Relaxed surfaces of GaSn2Sb (I-42d)

Miller indices refer to the conventional cell with roughly a = 6.4 Å, c = 13.0 Å. A slab's termination, or an adsorbate's site, needn't be the most stable one. Unless it was free, the lattice is the bulk crystal's, which may come from another functional.

A (001) slab (4 Ga, 4 Sb and 8 Sn atoms), relaxed in RPBE with the first 10 atoms held:
16
Lattice="6.5235 0 0 0 6.5235 0 0 0 25.759" pbc="T T F"
Sn 4.204 1.778 5.63
Sn 1.976 3.655 6.614
Ga 5.971 2.992 7.404
Sb 3.106 6.293 7.579
Sn 1.447 1.631 9.17
Sn 5.076 4.893 9.17
Ga 0 0 10.81
Sb 3.262 3.262 10.81
Sn 4.893 1.447 12.449
Sn 1.631 5.076 12.449
Ga 3.276 0.08 14.098
Sb 6.444 3.245 14.097
Sn 1.708 1.569 15.783
Sn 4.866 5.081 15.774
Ga 2.42 4.106 16.738
Sb 0.508 6.004 17.505

A (001) slab with C added as an adsorbate (1 C, 4 Ga, 4 Sb and 8 Sn atoms), relaxed in RPBE with the first 10 atoms held:
17
Lattice="6.5235 0 0 0 6.5235 0 0 0 25.759" pbc="T T F"
Sb 0.543 6 5.754
Ga 2.467 4.098 6.509
Sn 1.763 1.557 7.478
Sn 4.913 5.062 7.488
Ga 3.262 0 9.17
Sb 0 3.262 9.17
Sn 4.893 1.447 10.81
Sn 1.631 5.076 10.81
Ga 0 0 12.449
Sb 3.262 3.262 12.449
Sn 1.628 1.454 14.133
Sn 5.299 4.68 14.079
Sb 3.159 5.943 15.552
Ga 5.573 2.165 16.144
C 1.099 2.33 16.127
Sn 0.727 4.578 16.478
Sn 2.853 1.743 17.415

A (001) slab with C added as an adsorbate (1 C, 4 Ga, 4 Sb and 8 Sn atoms), relaxed in RPBE with the first 10 atoms held:
17
Lattice="6.5235 0 0 0 6.5235 0 0 0 25.759" pbc="T T F"
Sn 4.204 1.778 5.63
Sn 1.976 3.655 6.614
Ga 5.971 2.992 7.404
Sb 3.106 6.293 7.579
Sn 1.447 1.631 9.17
Sn 5.076 4.893 9.17
Ga 0 0 10.81
Sb 3.262 3.262 10.81
Sn 4.893 1.447 12.449
Sn 1.631 5.076 12.449
Sb 0.06 3.168 14.068
Ga 3.336 6.48 14.071
Sn 4.689 4.735 15.682
Sn 2.055 1.707 15.76
C 3.091 3.468 16.584
Ga 1.802 4.702 17.17
Sb 0.042 0.004 17.552

A (001) slab (4 Ga, 4 Sb and 8 Sn atoms), relaxed in RPBE with the first 10 atoms held:
16
Lattice="6.5235 0 0 0 6.5235 0 0 0 25.759" pbc="T T F"
Sb 0.543 6 5.754
Ga 2.467 4.098 6.509
Sn 1.763 1.557 7.478
Sn 4.913 5.062 7.488
Ga 3.262 0 9.17
Sb 0 3.262 9.17
Sn 4.893 1.447 10.81
Sn 1.631 5.076 10.81
Ga 0 0 12.449
Sb 3.262 3.262 12.449
Sn 5.143 4.846 14.072
Sn 1.472 1.586 14.158
Sb 3.186 6.259 15.693
Ga 6.005 2.976 15.891
Sn 2.02 3.64 16.67
Sn 4.235 1.758 17.661

A (001) slab with N added as an adsorbate (4 Ga, 1 N, 4 Sb and 8 Sn atoms), relaxed in RPBE with the first 10 atoms held:
17
Lattice="6.5235 0 0 0 6.5235 0 0 0 25.759" pbc="T T F"
Sn 4.204 1.778 5.63
Sn 1.976 3.655 6.614
Ga 5.971 2.992 7.404
Sb 3.106 6.293 7.579
Sn 1.447 1.631 9.17
Sn 5.076 4.893 9.17
Ga 0 0 10.81
Sb 3.262 3.262 10.81
Sn 4.893 1.447 12.449
Sn 1.631 5.076 12.449
Sb 0.017 3.25 14.029
Ga 3.207 0.121 14.252
N 3.529 5.263 15.519
Sn 1.78 1.845 15.877
Sn 5.176 4.341 16.431
Ga 2.058 4.604 16.519
Sb 0.438 6.401 17.634

A (001) slab with N added as an adsorbate (4 Ga, 1 N, 4 Sb and 8 Sn atoms), relaxed in RPBE with the first 10 atoms held:
17
Lattice="6.5235 0 0 0 6.5235 0 0 0 25.759" pbc="T T F"
Sb 0.543 6 5.754
Ga 2.467 4.098 6.509
Sn 1.763 1.557 7.478
Sn 4.913 5.062 7.488
Ga 3.262 0 9.17
Sb 0 3.262 9.17
Sn 4.893 1.447 10.81
Sn 1.631 5.076 10.81
Ga 0 0 12.449
Sb 3.262 3.262 12.449
Sn 5.078 4.865 14.053
Sn 1.711 1.364 14.15
N 1.05 2.633 15.67
Ga 5.708 2.937 15.878
Sb 3.323 6.239 15.916
Sn 2.148 3.557 17.194
Sn 4.394 1.621 17.917

A (001) slab with Sb4Sn2 beyond the crystal's formula (3 Ga, 7 Sb and 8 Sn atoms), relaxed in r2SCAN+rVV10:
18
Lattice="6.331 0 0 0 6.331 0 0 0 26.9956" pbc="T T F"
Sb 0.549 2.675 7.047
Sb 2.595 0.575 7.051
Sn 4.793 1.488 8.707
Sn 1.449 4.831 8.772
Sb 3.295 3.289 10.332
Ga 6.203 6.289 10.337
Sn 1.405 1.627 11.758
Sn 4.961 4.788 12.071
Sb 3.05 0.001 13.495
Ga 0.13 3.171 13.501
Sn 4.751 1.776 14.922
Sn 1.587 4.555 15.24
Sb 6.199 0.063 16.662
Ga 3.286 3.054 16.66
Sn 1.707 1.602 18.226
Sn 4.695 4.589 18.287
Sb 0.556 3.671 19.946
Sb 2.602 5.77 19.946

A (001) slab with Sb4Sn8 beyond the crystal's formula (6 Ga, 10 Sb and 20 Sn atoms), relaxed in r2SCAN+rVV10:
36
Lattice="8.9534 0 0 0 8.9534 0 0 0 26.9956" pbc="T T F"
Sn 2.223 7.575 6.696
Sb 2.163 1.613 6.924
Sb 6.766 6.066 7.12
Sn 6.611 3.358 7.918
Sn 4.306 6.694 8.544
Sn 0.148 6.866 8.649
Sn 0.084 2.097 8.84
Sn 4.086 2.376 8.842
Sb 0.33 4.525 10.34
Ga 4.428 4.671 10.267
Sb 4.597 8.924 10.324
Ga 8.857 8.881 10.354
Sn 6.725 4.667 11.691
Sn 2.13 0.104 11.82
Sn 6.872 8.842 12.042
Sn 2.555 4.349 12.101
Sb 6.692 2.361 13.424
Ga 2.389 2.133 13.504
Ga 6.795 6.636 13.489
Sb 2.19 6.757 13.57
Sn 0.182 2.494 14.884
Sn 4.643 6.789 14.986
Sn 4.431 2.062 15.193
Sn 8.805 6.652 15.262
Sb 8.879 0.256 16.628
Ga 8.859 4.377 16.723
Sb 4.49 4.519 16.694
Ga 4.651 8.789 16.653
Sn 2.4 0.002 18.071
Sn 2.136 4.007 18.229
Sn 6.608 0.073 18.406
Sn 6.784 4.231 18.402
Sn 1.163 6.544 19.079
Sb 7.408 6.668 19.883
Sb 2.889 2.018 20.067
Sn 5.884 2.187 20.303

A (001) slab with Sb2Sn4 beyond the crystal's formula (3 Ga, 5 Sb and 10 Sn atoms), relaxed in r2SCAN+rVV10:
18
Lattice="6.331 0 0 0 6.331 0 0 0 30.1745" pbc="T T F"
Sb 2.876 0.423 8.596
Sn 0.854 2.54 8.777
Sn 4.863 1.674 10.251
Sn 1.916 4.733 10.353
Ga 3.423 3.16 11.909
Sb 0.013 6.206 11.907
Sn 1.899 1.511 13.358
Sn 4.681 4.683 13.639
Sb 0.249 3.135 15.083
Ga 3.185 6.296 15.089
Sn 4.901 1.35 16.527
Sn 1.737 4.895 16.821
Ga 0.054 0.055 18.263
Sb 3.431 3.061 18.264
Sn 1.591 1.54 19.851
Sn 4.862 4.922 19.892
Sn 0.746 3.83 21.401
Sb 2.805 5.911 21.577

A (001) slab (8 Ga, 8 Sb and 16 Sn atoms), relaxed in r2SCAN+rVV10:
32
Lattice="6.331 0 0 0 12.662 0 0 0 26.9956" pbc="T T F"
Sn 5.512 1.564 6.943
Sn 1.268 12.287 7.877
Sb 6.315 9.762 8.448
Ga 3.711 0.356 8.615
Sb 0.412 3.626 8.795
Ga 2.292 5.636 9.273
Sn 1.526 8.076 10.183
Sn 4.545 11.073 10.242
Sn 1.77 1.583 10.308
Sn 4.566 4.601 10.327
Ga 3.179 9.423 11.798
Sb 6.239 0.074 11.882
Sb 6.132 6.453 11.884
Ga 3.21 3.039 11.998
Sn 1.444 4.545 13.326
Sn 1.591 10.929 13.28
Sn 4.609 8.139 13.624
Sn 4.757 1.754 13.671
Ga 0.045 9.643 14.954
Sb 2.966 6.23 15.067
Sb 3.074 12.609 15.069
Ga 0.014 3.261 15.153
Sn 1.4 8.081 16.624
Sn 4.935 11.099 16.644
Sn 1.379 1.61 16.708
Sn 4.691 4.606 16.769
Ga 5.457 7.047 17.678
Sb 3.577 9.057 18.156
Ga 0.546 12.328 18.336
Sb 3.149 2.921 18.503
Sn 4.433 0.396 19.074
Sn 2.347 11.12 20.008

A (001) slab with GaSb5 beyond the crystal's formula (4 Ga, 8 Sb and 6 Sn atoms), relaxed in r2SCAN+rVV10:
18
Lattice="6.331 0 0 0 6.331 0 0 0 26.9956" pbc="T T F"
Sb 4.218 1.007 7.147
Sb 2.113 5.324 7.147
Ga 0 0 8.642
Sb 3.165 3.165 8.807
Sn 1.262 1.649 10.327
Sn 5.069 4.682 10.327
Sb 3.165 0 11.777
Ga 0 3.165 12.042
Sn 4.748 1.685 13.498
Sn 1.583 4.646 13.498
Ga 3.165 3.165 14.953
Sb 0 0 15.218
Sn 1.903 1.649 16.669
Sn 4.428 4.682 16.669
Sb 0 3.165 18.188
Ga 3.165 0 18.354
Sb 5.278 1.007 19.848
Sb 1.053 5.324 19.848

A (112) slab (6 Ga, 6 Sb and 12 Sn atoms), relaxed in r2SCAN+rVV10 with the first 8 atoms held:
24
Lattice="7.7757 0 0 0 8.9534 0 0 0 22.6285" pbc="T T F"
Sn 2.668 4.339 10.8
Sn 6.556 6.853 10.8
Sn 2.509 0.138 11.026
Sn 6.397 2.1 11.026
Ga 0 0 11.828
Ga 3.888 2.238 11.828
Sb 0 4.477 11.828
Sb 3.888 6.715 11.828
Sn 5.413 0.09 6.793
Sn 1.525 2.148 6.793
Sn 5.389 4.741 7.947
Sn 1.501 6.451 7.947
Ga 2.806 4.15 8.084
Ga 6.694 7.041 8.084
Sb 6.758 2.261 8.211
Sb 2.87 8.93 8.211
Sn 7.738 0.074 14.486
Sn 3.85 2.165 14.486
Sn 0.076 4.458 14.708
Sn 3.964 6.733 14.708
Ga 5.201 4.387 14.927
Ga 1.313 6.805 14.927
Sb 5.235 0.061 15.84
Sb 1.347 2.177 15.84

A (116) slab (12 Ga, 12 Sb and 24 Sn atoms), relaxed in r2SCAN+rVV10 with the first 16 atoms held:
48
Lattice="8.9534 0 0 0 14.8589 0 0 0 24.3952" pbc="T T F"
Ga 0 5.441 10.971
Sb 4.477 5.441 10.971
Ga 2.238 12.87 10.971
Sb 6.715 12.87 10.971
Sn 6.577 0.839 11.391
Sn 4.615 8.269 11.391
Sn 2.376 0.59 11.509
Sn 8.815 8.019 11.509
Sb 0 1.395 12.886
Ga 4.477 1.395 12.886
Sb 2.238 8.824 12.886
Ga 6.715 8.824 12.886
Sn 0.138 4.222 13.306
Sn 2.1 11.652 13.306
Sn 4.339 3.973 13.424
Sn 6.853 11.402 13.424
Sn 0.093 1.678 7.085
Sn 2.145 9.108 7.085
Sb 7.513 6.03 7.204
Sb 3.679 13.459 7.204
Ga 1.151 6.695 7.697
Ga 1.088 14.125 7.697
Sn 4.638 1.021 8.205
Sn 6.554 8.45 8.205
Ga 7.074 1.901 8.943
Ga 4.118 9.33 8.943
Sb 2.165 2.144 9.062
Sb 0.073 9.573 9.062
Sn 2.121 4.94 9.466
Sn 0.117 12.37 9.466
Sn 6.882 4.528 9.62
Sn 4.309 11.958 9.62
Ga 2.294 4.796 14.828
Ga 8.898 12.225 14.828
Sb 6.736 4.794 14.857
Sb 4.456 12.223 14.857
Sn 4.449 0.243 15.264
Sn 6.742 7.672 15.264
Sn 2.342 7.339 15.361
Sn 8.85 14.769 15.361
Ga 6.712 1.272 16.247
Ga 4.48 8.702 16.247
Sn 1.153 3.221 16.545
Sn 1.085 10.651 16.545
Sb 2.15 0.604 16.949
Sb 0.088 8.033 16.949
Sn 7.317 3.588 17.458
Sn 3.874 11.017 17.458

A (100) slab (8 Ga, 8 Sb and 16 Sn atoms), relaxed in r2SCAN+rVV10:
32
Lattice="6.331 0 0 0 12.7156 0 0 0 26.942" pbc="T T F"
Sb 2.691 10.455 7.241
Ga 1.006 12.43 8.03
Sn 4.194 4.285 8.352
Sn 2.025 2.113 8.801
Sn 4.896 11.398 8.819
Sn 1.845 8.482 9.12
Ga 3.143 6.253 9.985
Ga 6.056 9.501 10.24
Sb 6.148 3.233 10.31
Sb 3.19 0.156 10.59
Sn 4.613 7.806 11.64
Sn 1.64 4.936 11.773
Sn 1.311 11.041 11.826
Sn 4.876 1.667 12.314
Ga 3.126 3.35 13.343
Sb 3.09 9.477 13.412
Sb 6.255 6.418 13.53
Ga 6.291 12.544 13.599
Sn 1.71 1.511 14.628
Sn 4.476 4.853 15.116
Sn 4.806 10.959 15.169
Sn 1.447 8.088 15.302
Sb 0.025 3.023 16.352
Sb 2.982 12.662 16.632
Ga 2.891 6.394 16.702
Ga 6.309 9.641 16.957
Sn 5.01 7.413 17.822
Sn 5.191 1.066 18.141
Sn 1.73 4.496 18.123
Sn 1.028 11.609 18.59
Ga 4.172 3.464 18.912
Sb 5.857 5.439 19.701

A (211) slab (16 Ga, 16 Sb and 32 Sn atoms), relaxed in r2SCAN+rVV10 with the first 22 atoms held:
64
Lattice="11.8585 0 0 -0.0574 15.5514 0 0 0 25.3345" pbc="T T F"
Sn 3.439 1.37 11.11
Sn 3.411 9.146 11.11
Sb 10.14 7.769 11.285
Sb 10.111 15.545 11.285
Sn 11.163 2.665 11.546
Sn 11.134 10.441 11.546
Ga 5.929 1.289 11.976
Ga 5.901 9.064 11.976
Sn 6.715 3.8 12.151
Sn 6.686 11.576 12.151
Ga 1.69 2.584 12.667
Ga 1.661 10.359 12.667
Sn 2.372 5.095 13.098
Sn 2.343 12.871 13.098
Sb 9.309 3.878 13.358
Sb 9.281 11.654 13.358
Sn 10.199 6.549 13.874
Sn 10.17 14.325 13.874
Sb 5.07 5.173 14.049
Sb 5.041 12.949 14.049
Sn 6.093 0.069 14.309
Sn 6.064 7.845 14.309
Sb 8.428 1.271 7.839
Sb 6.912 9.147 7.856
Ga 10.989 0.736 8.374
Sb 3.503 2.445 8.47
Sn 4.261 5.263 8.451
Sn 1.092 9.834 8.499
Sb 4.01 10.149 8.492
Sn 4.237 13.102 8.454
Sn 0.757 2.792 8.637
Ga 11.044 4.814 8.583
Sn 8.236 11.396 8.798
Sn 8.634 3.859 8.921
Ga 10.882 11.498 9.07
Sn 0.218 7.138 9.272
Sn 11.771 14.014 9.373
Ga 6.566 5.184 9.868
Ga 6.532 13.1 9.89
Sn 7.508 0.015 10.262
Sn 7.395 7.695 10.282
Sb 2.656 6.437 10.578
Sb 2.527 14.205 10.574
Ga 0.874 6.659 14.694
Sn 1.548 1.221 14.918
Ga 0.897 14.2 14.885
Sn 1.726 9.138 15.009
Ga 8.476 0.047 15.601
Ga 8.336 7.346 15.551
Sn 9.15 9.937 15.818
Sn 9.215 2.739 15.982
Sb 4.07 0.845 16.25
Sb 4.248 8.864 16.341
Ga 3.055 13.695 16.428
Sn 4.117 3.792 16.471
Sn 1.353 4.789 16.534
Sn 5.019 11.625 16.624
Sn 11.346 12.853 16.693
Ga 7.732 12.009 16.85
Sb 11.762 10.092 17.04
Sb 0.035 2.38 17.064
Ga 6.494 4.785 17.096
Sn 8.977 5.446 17.475
Sn 9.012 14.125 17.79

A (323) slab (14 Ga, 14 Sb and 28 Sn atoms), relaxed in r2SCAN+rVV10 with the first 21 atoms held:
56
Lattice="11.8585 0 0 -5.1273 13.2468 0 0 0 25.3327" pbc="T T F"
Sn 3.439 2.168 10.84
Sb -2.578 12.695 10.893
Sn -0.696 3.526 10.996
Sb 10.169 0.859 11.298
Sn 6.715 4.762 11.351
Ga 5.929 2.269 11.704
Sn 2.372 6.226 12.007
Ga 1.69 3.68 12.109
Sb 9.309 5.09 12.515
Sn -1.659 7.81 12.462
Sn 6.064 9.168 12.618
Sb 5.07 6.501 12.921
Sn 1.616 10.405 12.973
Ga 0.831 7.912 13.326
Sn -2.727 11.868 13.629
Ga -3.409 9.322 13.732
Sn 10.228 0.206 14.084
Sb 4.211 10.733 14.137
Sn 6.093 1.563 14.24
Sb -0.029 12.143 14.543
Sn 1.645 2.8 14.596
Sn 4.219 5.3 7.401
Sb 8.443 1.138 7.578
Sn 0.901 2.819 7.837
Sn 0.1 7.249 7.804
Sb 3.661 2.479 7.988
Ga 11.036 0.811 8.095
Sn 8.775 3.871 8.16
Ga -0.648 4.809 8.453
Ga 6.593 5.297 8.689
Sn -0.901 11.242 9.048
Sn 7.507 7.754 9.175
Sb 2.606 6.923 9.263
Sb -1.66 8.529 9.707
Sn 3.341 9.616 9.691
Sn 6.692 12.233 9.807
Ga 5.933 9.703 10.001
Sn 7.504 0.612 10.271
Ga 1.453 11.329 10.423
Ga 0.847 0.348 14.937
Sn 9.367 3.997 15.281
Ga 8.409 1.437 15.546
Sn 4.982 5.682 15.686
Sn 0.708 7.116 15.848
Sb 4.179 2.929 15.951
Ga 7.617 5.896 15.958
Sn 8.385 8.409 16.2
Sb 0.099 4.374 16.46
Ga 3.25 7.697 16.45
Sn 4.119 10.303 16.947
Sn -3.739 12.177 17.098
Sn -0.932 11.279 17.188
Sb -1.026 8.479 17.664
Ga 1.392 12.431 17.713
Sn 8.97 0.015 17.862
Sb 6.776 9.914 18.043

A (101) slab (12 Ga, 12 Sb and 24 Sn atoms), relaxed in r2SCAN+rVV10:
48
Lattice="6.331 0 0 0 14.2045 0 0 0 31.2821" pbc="T T F"
Sn 5.313 12.718 7.19
Sn 4.828 7.798 8.132
Ga 5.881 10.306 8.319
Sn 1.119 0.471 8.39
Ga 2.214 3.017 8.728
Sb 0.426 5.238 8.953
Sb 3.314 12.944 9.3
Sn 1.615 10.699 9.942
Sn 4.615 3.63 10.006
Sb 3.311 8.459 10.544
Sb 6.232 1.389 10.823
Sn 1.585 6.26 11.398
Sn 4.721 13.371 11.742
Ga 0.08 11.359 12.044
Ga 3.231 4.348 12.141
Sn 4.987 9.235 12.738
Sn 1.833 2.19 12.801
Ga 0.062 7.101 13.385
Ga 3.148 0.046 13.653
Sn 4.841 5.079 14.064
Sn 1.55 12.201 14.084
Sb 0.066 2.852 14.949
Sb 3.186 9.985 14.859
Sn 1.429 7.82 15.529
Sn 4.594 0.765 15.753
Sb 3.232 5.733 16.333
Sb 0.02 12.805 16.423
Sn 1.676 3.506 17.218
Sn 4.716 10.588 17.198
Ga 6.314 8.539 17.629
Ga 3.228 1.484 17.897
Sn 4.998 6.395 18.481
Sn 1.821 13.554 18.544
Ga 0.065 4.237 19.141
Ga 3.246 11.43 19.238
Sn 1.555 9.419 19.54
Sn 4.751 2.325 19.884
Sb 3.066 7.196 20.459
Sb 0.145 0.126 20.738
Sn 1.449 4.955 21.276
Sn 4.78 12.09 21.34
Sb 0.148 9.845 21.982
Sb 3.592 3.347 22.329
Ga 5.379 5.568 22.555
Sn 4.284 8.114 22.892
Ga 2.715 12.484 22.964
Sn 1.662 0.787 23.15
Sn 2.148 10.072 24.092

A (312) slab (12 Ga, 12 Sb and 24 Sn atoms), relaxed in r2SCAN+rVV10 with the first 20 atoms held:
48
Lattice="7.7757 0 0 -2.5336 17.1619 0 0 0 25.6199" pbc="T T F"
Sn -1.155 16.751 10.724
Sn 2.531 4.072 10.842
Sn 5.311 12.316 10.959
Sn 3.841 8.218 11.077
Sb 1.311 1.955 12.333
Ga 2.621 6.245 12.333
Ga 3.932 10.536 12.333
Sb 5.242 14.826 12.333
Sn 1.423 11.292 12.633
Sn 2.574 15.775 12.751
Sn 0.112 6.858 12.869
Sn 6.419 2.76 12.986
Ga 5.198 0.787 14.242
Ga 6.509 5.078 14.242
Sb 0.044 9.368 14.242
Sb 1.354 13.659 14.242
Sn 4 5.834 14.543
Sn 5.152 10.317 14.661
Sn 2.69 1.4 14.778
Sn -1.313 14.464 14.896
Sn 2.211 2.608 8.113
Sn 3.637 6.845 8.229
Ga 1.453 5.154 8.382
Sb 3.803 12.277 8.469
Sn 6.42 5.429 8.648
Sn -0.233 9.72 8.571
Sb 2.703 9.545 8.707
Sn 4.982 1.049 8.763
Ga -0.013 1.092 8.892
Sn 1.572 13.634 9.562
Ga 1.499 16.191 10.296
Sb 5.342 3.356 10.441
Ga 0.02 11.69 10.377
Sb 6.637 7.666 10.452
Ga 5.491 12.406 16.231
Ga -1.397 16.976 16.234
Sb 2.914 3.821 16.329
Sb 4.258 8.092 16.319
Sn 6.331 0.416 16.578
Sn -0.185 4.489 16.622
Sn 2.952 13.188 16.623
Sn 1.291 8.951 16.817
Ga -0.796 7.103 17.022
Ga 1.001 11.559 17.483
Sb 5.536 2.905 17.805
Sn -0.071 15.341 17.837
Sb 2.718 15.518 18.244
Sn -1.088 12.731 18.614

A (102) slab (10 Ga, 10 Sb and 20 Sn atoms), relaxed in r2SCAN+rVV10:
40
Lattice="6.331 0 0 0 17.9447 0 0 0 23.5287" pbc="T T F"
Sn 1.305 8.826 6.8
Sn 1.407 4.287 6.867
Sb 3.369 15.722 7.046
Sb 3.456 2.205 7.119
Ga 2.618 6.588 7.619
Ga 2.761 10.883 7.714
Sn 1.94 13.407 7.831
Sn 1.891 0.029 7.928
Sb 0.106 4.528 9.443
Sn 4.609 6.731 9.393
Sb 0.107 8.967 9.419
Sn 4.771 11.318 9.437
Ga 6.284 13.494 9.502
Sn 4.92 15.745 9.461
Ga 6.225 0.099 9.63
Sn 4.707 2.247 9.67
Sn 1.64 0.206 11.663
Ga 3.246 6.687 11.665
Sb 3.169 15.725 11.723
Sn 1.769 4.496 11.764
Sb 3.169 11.211 11.806
Sn 1.395 13.468 11.764
Ga 3.246 2.304 11.864
Sn 1.64 8.785 11.866
Sn 4.707 6.744 13.859
Ga 6.225 8.892 13.899
Ga 6.284 13.442 14.027
Sb 0.107 0.025 14.109
Sn 4.609 2.26 14.136
Sb 0.106 4.463 14.086
Sn 4.92 11.191 14.068
Sn 4.771 15.618 14.092
Sn 1.891 8.963 15.601
Sn 1.94 13.529 15.698
Ga 2.761 16.053 15.814
Ga 2.618 2.403 15.91
Sb 3.456 6.787 16.409
Sb 3.369 11.214 16.483
Sn 1.305 0.165 16.729
Sn 1.407 4.704 16.662

A (001) slab (4 Ga, 4 Sb and 8 Sn atoms), relaxed in r2SCAN+rVV10 with the first 8 atoms held:
16
Lattice="6.331 0 0 0 6.331 0 0 0 25.4061" pbc="T T F"
Sn 1.388 1.583 10.319
Sn 4.943 4.748 10.319
Sb 3.165 0 11.908
Ga 0 3.165 11.908
Sn 4.748 1.778 13.498
Sn 1.583 4.553 13.498
Sb 0 0 15.087
Ga 3.165 3.165 15.087
Sn 4.102 1.476 6.883
Sn 1.898 5.985 7.797
Ga 5.795 0.286 8.624
Sb 2.974 3.43 8.774
Sn 1.567 1.762 16.729
Sn 4.589 4.699 16.727
Ga 3.913 0.814 17.664
Sb 5.771 2.668 18.416

A (114) slab (8 Ga, 8 Sb and 16 Sn atoms), relaxed in r2SCAN+rVV10 with the first 16 atoms held:
32
Lattice="8.9534 0 0 4.4767 10.9811 0 0 0 23.5113" pbc="T T F"
Sn 11.054 6.554 9.732
Sb 2.238 3.697 9.812
Ga 6.715 3.697 9.812
Sn 6.853 6.329 9.892
Sn 4.615 10.22 11.028
Sb 4.477 7.362 11.108
Ga 8.953 7.362 11.108
Sn 8.815 9.995 11.188
Sn 6.577 2.904 12.324
Ga 2.238 0.046 12.404
Sb 6.715 0.046 12.404
Sn 2.376 2.679 12.484
Sn 9.091 6.57 13.62
Ga 4.477 3.712 13.7
Sb 8.953 3.712 13.7
Sn 4.339 6.345 13.779
Sn 11.318 10.124 6.662
Sb 6.03 7.257 7.286
Ga 3.409 7.905 7.768
Sn 6.617 9.918 7.936
Sn 4.603 2.969 8.172
Ga 13.201 10.934 8.399
Sb 4.717 0.009 8.518
Sn 8.808 2.458 9.096
Ga 11.212 7.628 14.595
Sn 6.791 10.101 14.878
Sb 6.743 7.233 15.215
Sn 11.421 10.158 15.163
Sn 5.609 2.437 15.695
Ga 9.182 0.568 15.754
Sn 8.408 3.041 16.499
Sb 9.038 10.927 16.514

A (305) slab (28 Ga, 28 Sb and 56 Sn atoms), relaxed in r2SCAN+rVV10 with the first 38 atoms held:
112
Lattice="12.662 0 0 -3.1655 24.7851 0 0 0 25.648" pbc="T T F"
Sb 0 18.721 10.997
Sb 6.331 18.721 10.997
Sn -1.778 16.487 11.2
Sn 4.553 16.487 11.2
Sb 0 14.253 11.403
Sb 6.331 14.253 11.403
Ga 0 9.785 11.809
Ga 6.331 9.785 11.809
Sn 4.748 11.895 11.756
Sn 11.079 11.895 11.756
Sn 4.943 7.551 12.012
Sn 11.274 7.551 12.012
Ga 0 5.318 12.215
Ga 6.331 5.318 12.215
Sn 4.748 3.208 12.268
Sn 11.079 3.208 12.268
Sb 0 0.85 12.621
Sb 6.331 0.85 12.621
Sn 1.388 23.401 12.824
Sn 7.719 23.401 12.824
Sb 3.165 21.167 13.027
Sb 9.496 21.167 13.027
Ga 3.165 16.699 13.433
Ga 9.496 16.699 13.433
Sn 1.583 18.809 13.38
Sn 7.914 18.809 13.38
Sn 1.778 14.465 13.636
Sn 8.109 14.465 13.636
Ga 3.165 12.232 13.839
Ga 9.496 12.232 13.839
Sn 1.583 10.122 13.892
Sn 7.914 10.122 13.892
Sb 3.165 7.764 14.245
Sb 9.496 7.764 14.245
Sn 1.388 5.53 14.448
Sn 7.719 5.53 14.448
Sb 3.165 3.296 14.651
Sb 9.496 3.296 14.651
Sn 4.381 6.875 7.141
Sn 10.993 7.299 7.196
Sn -0.837 12.244 7.298
Sb 6.546 4.892 7.546
Sb 0.227 5.027 7.515
Sb 6.545 0.433 7.924
Sb 0.201 0.556 7.895
Ga -0.43 9.629 7.927
Ga 6.156 8.656 8.039
Sn 1.17 18.303 8.381
Sn 7.554 18.423 8.394
Sn 11.369 2.893 8.521
Sn 5.027 2.744 8.563
Sn 7.59 14.043 8.781
Sn 8.247 23.1 8.841
Sn 1.422 13.67 8.92
Sn 1.9 22.982 8.852
Ga 2.689 20.439 9.018
Ga 9.025 20.57 9.021
Sb 3.534 11.685 9.18
Sb 9.667 12.032 9.288
Ga 2.574 16.155 9.323
Ga 8.927 16.31 9.403
Sb 9.596 7.393 9.713
Sn 1.591 9.691 9.664
Sn 7.959 9.738 9.678
Sb 3.214 7.347 9.767
Sn 1.488 5.084 10.069
Sn 7.85 5.134 10.081
Ga 3.014 2.948 10.232
Ga 9.365 2.985 10.213
Sn 1.715 0.653 10.327
Sn 8.068 0.679 10.342
Sn 4.737 21.084 10.642
Ga -0.037 23.236 10.566
Ga 6.294 23.24 10.558
Sn -1.581 21.088 10.652
Sn 1.591 0.922 14.993
Sn 7.897 0.939 15.007
Ga -0.027 23.557 15.088
Ga 6.281 23.567 15.083
Sn -1.429 21.34 15.31
Sn 4.88 21.357 15.318
Ga -0.132 19.036 15.434
Ga 6.18 19.06 15.419
Sn -1.651 16.887 15.574
Sn 4.657 16.924 15.575
Sb 0.099 14.631 15.931
Sb 6.383 14.663 15.886
Sn -1.536 12.286 15.968
Sn 4.751 12.324 15.987
Ga -0.561 5.719 16.251
Ga 5.732 5.835 16.322
Sb 0.16 9.985 16.364
Sb 6.696 10.32 16.462
Ga 5.847 1.545 16.64
Ga 12.199 1.475 16.614
Sn 4.588 8.335 16.728
Sn 8.241 23.738 16.784
Sn 1.904 23.781 16.816
Sn 10.752 7.974 16.869
Sn 1.879 19.175 17.116
Sn 8.183 19.219 17.101
Sn 10.723 3.61 17.252
Sn 4.328 3.688 17.274
Ga 9.316 13.356 17.609
Ga 2.741 12.454 17.722
Sb 3.363 21.525 17.743
Sb 9.71 21.518 17.736
Sb 3.388 17.028 18.122
Sb 9.715 17.083 18.118
Sn 2.333 9.831 18.325
Sn 1.475 14.767 18.463
Sn 7.534 15.114 18.522
